Relaxed crystal structures

NdAl2Ge2 (P-3m1), relaxed in r2SCAN:
{"group": "P-3m1", "cell": {"a": 4.254, "c": 6.906}, "sites": [["Nd", "1a", 0, 0, 0], ["Al", "2d", "1/3", "2/3", 0.3609], ["Ge", "2d", "1/3", "2/3", 0.7313]]}

Tc2Al2Ge (P-3m1), relaxed in r2SCAN:
{"group": "P-3m1", "cell": {"a": 4.26, "c": 5.164}, "sites": [["Ge", "1a", 0, 0, 0], ["Tc", "2d", "1/3", "2/3", 0.1214], ["Al", "2d", "1/3", "2/3", 0.6176]]}

Tc2Al2Ge (P3m1), relaxed in r2SCAN:
{"group": "P3m1", "cell": {"a": 4.286, "c": 5.076}, "sites": [["Al", "1a", 0, 0, 0], ["Tc", "1b", "1/3", "2/3", 0.1857], ["Tc", "1c", "2/3", "1/3", 0.9456], ["Al", "1b", "1/3", "2/3", 0.686], ["Ge", "1c", "2/3", "1/3", 0.4469]]}

Rh2AlGe2 (P-3m1), relaxed in PBEsol:
{"group": "P-3m1", "cell": {"a": 4.22, "c": 5.008}, "sites": [["Al", "1a", 0, 0, 0], ["Rh", "2d", "1/3", "2/3", 0.1585], ["Ge", "2d", "1/3", "2/3", 0.654]]}

Al2GeC2 (P-3m1), relaxed in r2SCAN:
{"group": "P-3m1", "cell": {"a": 3.419, "c": 6.221}, "sites": [["Ge", "1a", 0, 0, 0], ["Al", "2d", "1/3", "2/3", 0.3528], ["C", "2d", "1/3", "2/3", 0.7027]]}

Hf2AlGe2 (P-3m1), relaxed in r2SCAN:
{"group": "P-3m1", "cell": {"a": 4.668, "c": 5.399}, "sites": [["Al", "1a", 0, 0, 0], ["Ge", "2d", "1/3", "2/3", 0.262], ["Hf", "2d", "1/3", "2/3", 0.7548]]}
